Relaxed structures from a DFT study of NF3 adsorbed on fluorinated α-Al2O3(0001), with 15.3 bridging F per nm²

They can include metastable forms and reference structures, such as a clean host or a free molecule. Learned potentials proposed many of the starting structures, and made any amorphous part.

The free adsorbate (3 F and 1 N atoms), relaxed in r2SCAN+rVV10:
4
pbc="F F F"
N 0.246 -0.371 -0.126
F -1.106 -0.567 0.078
F 0.618 0.245 1.054
F 0.242 0.694 -1.006

A slab (42 Al, 45 F, 1 N and 42 O atoms), relaxed in r2SCAN+rVV10 with the first 28 atoms held:
130
Lattice="12.5758 0 0 -6.2879 10.891 0 0 0 23" pbc="T T F"
F 10.91 0.639 5
F 1.387 1.123 5.001
F 3.873 1.349 5.001
F 6.419 2.195 5.001
F 9.472 2.679 5
F -0.618 2.905 5
F 1.928 3.751 5
F 4.981 4.235 5
F 7.466 4.461 5
F -2.563 5.307 5
F 0.489 5.791 5
F 2.975 6.017 5
F 5.521 6.863 5
F -4.002 7.347 5
F -1.516 7.573 5
F 1.03 8.419 5.001
F 4.082 8.903 5
F 6.568 9.129 5
F -3.462 9.975 5
F -0.409 10.459 5
F 2.077 10.684 5
Al 5.391 1.038 5.824
Al 0.899 2.593 5.824
Al 8.984 4.149 5.824
Al 4.492 5.705 5.824
Al 0.001 7.261 5.824
Al -4.49 8.817 5.824
Al 3.594 10.373 5.824
Al 2.696 0.519 6.153
Al 10.78 2.075 6.152
Al 6.289 3.631 6.153
Al 1.797 5.186 6.152
Al -2.694 6.742 6.152
Al 5.391 8.298 6.152
Al 0.899 9.854 6.152
O 4.28 0.076 7.066
O 6.778 0.556 7.066
O 9.604 0.924 7.065
O -0.212 1.632 7.065
O 2.287 2.112 7.066
O 5.113 2.48 7.066
O 7.873 3.188 7.066
O 10.371 3.668 7.065
O 0.622 4.036 7.065
O 3.382 4.744 7.066
O 5.88 5.224 7.066
O 8.706 5.592 7.065
O -1.11 6.3 7.066
O 1.389 6.78 7.066
O 4.215 7.147 7.066
O 6.975 7.856 7.065
O -3.103 8.335 7.065
O -0.276 8.703 7.066
O 2.483 9.412 7.066
O 4.982 9.891 7.065
O -4.768 10.259 7.066
Al 0.001 0 7.88
Al 8.085 1.556 7.881
Al 3.594 3.112 7.881
Al -0.897 4.668 7.88
Al 7.187 6.224 7.88
Al 2.696 7.779 7.88
Al -1.796 9.335 7.881
Al 5.391 1.038 8.426
Al 0.899 2.593 8.425
Al 8.983 4.15 8.425
Al 4.492 5.705 8.425
Al 0.001 7.261 8.425
Al -4.49 8.817 8.425
Al 3.594 10.372 8.425
O 8.362 0.113 9.242
O 11.188 0.482 9.239
O 1.114 0.96 9.24
O 3.87 1.669 9.242
O 6.697 2.038 9.242
O 9.197 2.517 9.241
O -0.621 3.226 9.239
O 2.206 3.594 9.242
O 4.705 4.073 9.242
O 7.463 4.78 9.241
O -2.286 5.15 9.242
O 0.214 5.629 9.241
O 2.972 6.336 9.241
O 5.799 6.706 9.241
O 8.299 7.185 9.241
O -1.519 7.892 9.242
O 1.308 8.262 9.241
O 3.808 8.741 9.242
O 6.565 9.447 9.241
O -3.183 9.818 9.241
O -0.683 10.296 9.242
Al 2.696 0.519 10.162
Al 10.78 2.075 10.159
Al 6.288 3.631 10.162
Al 1.798 5.187 10.161
Al -2.694 6.742 10.162
Al 5.391 8.299 10.163
Al 0.899 9.854 10.162
Al 0.002 -0.001 10.475
Al 8.086 1.556 10.476
Al 3.593 3.111 10.477
Al -0.897 4.668 10.476
Al 7.187 6.224 10.476
Al 2.696 7.78 10.476
Al -1.795 9.335 10.476
F 7.057 0.401 11.311
F 9.601 1.243 11.31
F -0.481 1.474 11.297
F 2.564 1.956 11.311
F 5.108 2.799 11.311
F 7.6 3.025 11.31
F -1.925 3.512 11.31
F 0.618 4.356 11.309
F 3.107 4.58 11.311
F 6.159 5.069 11.31
F 8.701 5.911 11.31
F -1.383 6.136 11.311
F 1.667 6.625 11.31
F 4.21 7.467 11.311
F 6.701 7.692 11.31
F -2.824 8.181 11.31
F -0.281 9.022 11.31
F 2.21 9.248 11.31
F 5.261 9.738 11.311
F -4.77 10.574 11.307
F -2.281 10.804 11.31
F 0.331 2.847 13.721
F 0.508 0.716 13.882
F 11.156 1.647 14.015
N -0.128 1.79 14.482

A slab (42 Al, 45 F, 1 N and 42 O atoms), relaxed in r2SCAN+rVV10 with the first 28 atoms held:
130
Lattice="12.5758 0 0 -6.2879 10.891 0 0 0 23" pbc="T T F"
F 10.91 0.639 5
F 1.387 1.123 5.001
F 3.873 1.349 5.001
F 6.419 2.195 5.001
F 9.472 2.679 5
F -0.618 2.905 5
F 1.928 3.751 5
F 4.981 4.235 5
F 7.466 4.461 5
F -2.563 5.307 5
F 0.489 5.791 5
F 2.975 6.017 5
F 5.521 6.863 5
F -4.002 7.347 5
F -1.516 7.573 5
F 1.03 8.419 5.001
F 4.082 8.903 5
F 6.568 9.129 5
F -3.462 9.975 5
F -0.409 10.459 5
F 2.077 10.684 5
Al 5.391 1.038 5.824
Al 0.899 2.593 5.824
Al 8.984 4.149 5.824
Al 4.492 5.705 5.824
Al 0.001 7.261 5.824
Al -4.49 8.817 5.824
Al 3.594 10.373 5.824
Al 2.696 0.519 6.153
Al 10.78 2.075 6.152
Al 6.289 3.631 6.153
Al 1.797 5.186 6.152
Al -2.694 6.742 6.152
Al 5.391 8.298 6.152
Al 0.899 9.854 6.153
O 4.28 0.076 7.066
O 6.778 0.556 7.066
O 9.605 0.924 7.066
O -0.212 1.632 7.066
O 2.287 2.112 7.066
O 5.114 2.48 7.066
O 7.873 3.188 7.066
O 10.371 3.668 7.066
O 0.622 4.036 7.066
O 3.382 4.744 7.066
O 5.88 5.224 7.066
O 8.707 5.592 7.065
O -1.11 6.3 7.066
O 1.389 6.779 7.066
O 4.215 7.148 7.066
O 6.975 7.856 7.066
O -3.103 8.336 7.066
O -0.276 8.703 7.066
O 2.483 9.412 7.066
O 4.982 9.891 7.066
O -4.768 10.259 7.066
Al 0.001 0 7.88
Al 8.085 1.556 7.881
Al 3.594 3.112 7.881
Al -0.897 4.668 7.881
Al 7.187 6.224 7.881
Al 2.696 7.779 7.881
Al -1.796 9.335 7.881
Al 5.391 1.037 8.426
Al 0.899 2.594 8.425
Al 8.983 4.149 8.425
Al 4.493 5.705 8.425
Al 0.001 7.261 8.426
Al -4.491 8.817 8.425
Al 3.594 10.372 8.425
O 8.362 0.113 9.242
O 11.188 0.482 9.241
O 1.113 0.961 9.241
O 3.87 1.669 9.241
O 6.697 2.038 9.242
O 9.197 2.517 9.241
O -0.621 3.224 9.241
O 2.206 3.594 9.241
O 4.706 4.073 9.241
O 7.463 4.78 9.241
O -2.286 5.15 9.241
O 0.214 5.629 9.241
O 2.972 6.337 9.241
O 5.799 6.706 9.241
O 8.299 7.185 9.241
O -1.519 7.892 9.242
O 1.308 8.262 9.242
O 3.808 8.741 9.242
O 6.565 9.448 9.242
O -3.184 9.818 9.241
O -0.684 10.296 9.242
Al 2.696 0.519 10.161
Al 10.779 2.075 10.161
Al 6.289 3.631 10.163
Al 1.798 5.187 10.161
Al -2.694 6.742 10.163
Al 5.39 8.298 10.163
Al 0.899 9.854 10.163
Al 0.001 0 10.475
Al 8.085 1.556 10.476
Al 3.595 3.113 10.476
Al -0.898 4.667 10.476
Al 7.187 6.224 10.476
Al 2.695 7.779 10.476
Al -1.796 9.335 10.476
F 7.056 0.401 11.31
F 9.6 1.242 11.31
F -0.486 1.469 11.308
F 2.565 1.957 11.308
F 5.109 2.799 11.311
F 7.6 3.025 11.31
F -1.929 3.513 11.308
F 0.618 4.351 11.307
F 3.109 4.582 11.308
F 6.158 5.069 11.31
F 8.702 5.91 11.31
F -1.383 6.136 11.31
F 1.666 6.624 11.31
F 4.21 7.466 11.31
F 6.701 7.692 11.31
F -2.825 8.181 11.31
F -0.281 9.022 11.31
F 2.21 9.248 11.31
F 5.26 9.737 11.311
F -4.772 10.579 11.311
F -2.282 10.804 11.31
N 0.927 2.349 13.844
F -0.246 3.079 13.826
F 1.88 3.35 13.811
F 0.987 1.953 15.166

A slab (42 Al, 45 F, 1 N and 42 O atoms), relaxed in r2SCAN+rVV10 with the first 28 atoms held:
130
Lattice="12.5758 0 0 -6.2879 10.891 0 0 0 23" pbc="T T F"
F 10.91 0.639 5
F 1.387 1.123 5.001
F 3.873 1.349 5.001
F 6.419 2.195 5.001
F 9.472 2.679 5
F -0.618 2.905 5
F 1.928 3.751 5
F 4.981 4.235 5
F 7.466 4.461 5
F -2.563 5.307 5
F 0.489 5.791 5
F 2.975 6.017 5
F 5.521 6.863 5
F -4.002 7.347 5
F -1.516 7.573 5
F 1.03 8.419 5.001
F 4.082 8.903 5
F 6.568 9.129 5
F -3.462 9.975 5
F -0.409 10.459 5
F 2.077 10.684 5
Al 5.391 1.038 5.824
Al 0.899 2.593 5.824
Al 8.984 4.149 5.824
Al 4.492 5.705 5.824
Al 0.001 7.261 5.824
Al -4.49 8.817 5.824
Al 3.594 10.373 5.824
Al 2.696 0.519 6.153
Al 10.78 2.075 6.152
Al 6.289 3.631 6.153
Al 1.797 5.186 6.152
Al -2.694 6.742 6.152
Al 5.391 8.298 6.152
Al 0.899 9.854 6.152
O 4.28 0.076 7.066
O 6.778 0.556 7.066
O 9.605 0.924 7.066
O -0.212 1.632 7.066
O 2.287 2.112 7.066
O 5.113 2.48 7.066
O 7.873 3.188 7.065
O 10.371 3.668 7.065
O 0.622 4.036 7.065
O 3.381 4.744 7.065
O 5.88 5.224 7.066
O 8.707 5.592 7.065
O -1.11 6.3 7.065
O 1.389 6.78 7.065
O 4.215 7.148 7.065
O 6.975 7.856 7.066
O -3.103 8.335 7.066
O -0.276 8.703 7.066
O 2.483 9.412 7.066
O 4.982 9.891 7.066
O -4.768 10.259 7.066
Al 0.001 0 7.881
Al 8.085 1.556 7.88
Al 3.594 3.112 7.881
Al -0.897 4.668 7.88
Al 7.187 6.223 7.88
Al 2.696 7.78 7.88
Al -1.796 9.335 7.881
Al 5.39 1.037 8.425
Al 0.899 2.593 8.425
Al 8.984 4.149 8.425
Al 4.492 5.705 8.425
Al 0 7.261 8.425
Al -4.491 8.817 8.425
Al 3.594 10.373 8.425
O 8.362 0.112 9.241
O 11.189 0.482 9.241
O 1.113 0.961 9.241
O 3.87 1.669 9.241
O 6.698 2.038 9.24
O 9.197 2.517 9.241
O -0.621 3.224 9.241
O 2.206 3.594 9.242
O 4.706 4.073 9.241
O 7.463 4.78 9.24
O -2.286 5.15 9.241
O 0.214 5.628 9.24
O 2.972 6.337 9.24
O 5.798 6.706 9.241
O 8.299 7.185 9.241
O -1.52 7.892 9.241
O 1.307 8.262 9.241
O 3.807 8.741 9.241
O 6.565 9.447 9.242
O -3.184 9.818 9.241
O -0.684 10.296 9.241
Al 2.696 0.519 10.163
Al 10.78 2.075 10.162
Al 6.289 3.629 10.16
Al 1.796 5.187 10.16
Al -2.694 6.742 10.162
Al 5.39 8.298 10.161
Al 0.898 9.854 10.162
Al 0.001 0 10.476
Al 8.086 1.555 10.476
Al 3.595 3.112 10.476
Al -0.897 4.668 10.476
Al 7.187 6.223 10.475
Al 2.694 7.78 10.476
Al -1.796 9.335 10.476
F 7.056 0.401 11.31
F 9.6 1.242 11.31
F -0.485 1.469 11.31
F 2.565 1.958 11.311
F 5.11 2.797 11.308
F 7.6 3.024 11.309
F -1.926 3.513 11.31
F 0.618 4.354 11.309
F 3.111 4.585 11.306
F 6.159 5.066 11.308
F 8.701 5.91 11.31
F -1.383 6.136 11.31
F 1.663 6.625 11.306
F 4.208 7.467 11.309
F 6.699 7.69 11.312
F -2.825 8.18 11.31
F -0.282 9.021 11.31
F 2.209 9.248 11.31
F 5.26 9.736 11.31
F -4.773 10.578 11.31
F -2.282 10.804 11.31
N 4.523 5.725 13.791
F 4.42 4.351 13.911
F 3.197 6.112 13.859
F 4.981 6.079 15.044

A slab (42 Al, 45 F, 1 N and 42 O atoms), relaxed in r2SCAN+rVV10 with the first 28 atoms held:
130
Lattice="12.5758 0 0 -6.2879 10.891 0 0 0 23" pbc="T T F"
F 10.91 0.639 5
F 1.387 1.123 5.001
F 3.873 1.349 5.001
F 6.419 2.195 5.001
F 9.472 2.679 5
F -0.618 2.905 5
F 1.928 3.751 5
F 4.981 4.235 5
F 7.466 4.461 5
F -2.563 5.307 5
F 0.489 5.791 5
F 2.975 6.017 5
F 5.521 6.863 5
F -4.002 7.347 5
F -1.516 7.573 5
F 1.03 8.419 5.001
F 4.082 8.903 5
F 6.568 9.129 5
F -3.462 9.975 5
F -0.409 10.459 5
F 2.077 10.684 5
Al 5.391 1.038 5.824
Al 0.899 2.593 5.824
Al 8.984 4.149 5.824
Al 4.492 5.705 5.824
Al 0.001 7.261 5.824
Al -4.49 8.817 5.824
Al 3.594 10.373 5.824
Al 2.696 0.519 6.153
Al 10.78 2.075 6.152
Al 6.289 3.631 6.153
Al 1.797 5.186 6.152
Al -2.694 6.742 6.152
Al 5.39 8.298 6.152
Al 0.899 9.854 6.153
O 4.28 0.076 7.066
O 6.778 0.556 7.066
O 9.605 0.924 7.066
O -0.212 1.632 7.066
O 2.287 2.112 7.066
O 5.113 2.48 7.066
O 7.873 3.188 7.066
O 10.371 3.668 7.066
O 0.622 4.036 7.066
O 3.381 4.744 7.066
O 5.88 5.224 7.066
O 8.707 5.592 7.066
O -1.11 6.3 7.066
O 1.389 6.78 7.066
O 4.215 7.147 7.066
O 6.975 7.856 7.066
O -3.103 8.336 7.066
O -0.276 8.704 7.066
O 2.483 9.412 7.066
O 4.982 9.891 7.066
O -4.767 10.259 7.066
Al 0.001 0 7.881
Al 8.085 1.556 7.882
Al 3.594 3.112 7.881
Al -0.897 4.668 7.881
Al 7.187 6.224 7.88
Al 2.696 7.779 7.881
Al -1.795 9.336 7.881
Al 5.39 1.038 8.426
Al 0.899 2.593 8.426
Al 8.983 4.149 8.425
Al 4.492 5.705 8.426
Al 0.002 7.261 8.425
Al -4.491 8.818 8.425
Al 3.594 10.372 8.426
O 8.362 0.113 9.242
O 11.188 0.482 9.242
O 1.113 0.961 9.242
O 3.87 1.669 9.242
O 6.697 2.038 9.242
O 9.197 2.517 9.242
O -0.621 3.224 9.242
O 2.206 3.594 9.242
O 4.706 4.073 9.242
O 7.463 4.78 9.241
O -2.285 5.15 9.241
O 0.215 5.629 9.242
O 2.972 6.336 9.242
O 5.799 6.706 9.242
O 8.299 7.185 9.24
O -1.519 7.893 9.24
O 1.308 8.262 9.242
O 3.808 8.74 9.242
O 6.565 9.448 9.242
O -3.184 9.818 9.242
O -0.684 10.297 9.242
Al 2.696 0.519 10.163
Al 10.78 2.074 10.161
Al 6.289 3.631 10.163
Al 1.797 5.187 10.163
Al -2.693 6.744 10.158
Al 5.391 8.298 10.163
Al 0.899 9.854 10.163
Al 0.001 0 10.476
Al 8.085 1.556 10.477
Al 3.594 3.112 10.477
Al -0.897 4.668 10.476
Al 7.187 6.223 10.475
Al 2.696 7.78 10.476
Al -1.796 9.336 10.477
F 7.056 0.401 11.311
F 9.6 1.244 11.311
F -0.486 1.469 11.31
F 2.565 1.957 11.311
F 5.108 2.799 11.311
F 7.599 3.024 11.311
F -1.928 3.512 11.308
F 0.616 4.355 11.312
F 3.108 4.58 11.311
F 6.16 5.069 11.312
F 8.704 5.908 11.305
F -1.382 6.14 11.307
F 1.667 6.625 11.311
F 4.211 7.466 11.311
F 6.703 7.692 11.31
F -2.825 8.18 11.309
F -0.281 9.021 11.311
F 2.21 9.248 11.311
F 5.26 9.736 11.311
F -4.773 10.578 11.311
F -2.282 10.804 11.311
F 8.93 4.282 13.724
N -2.464 4.972 13.912
F -2.913 6.272 14.036
F -2.161 4.655 15.222
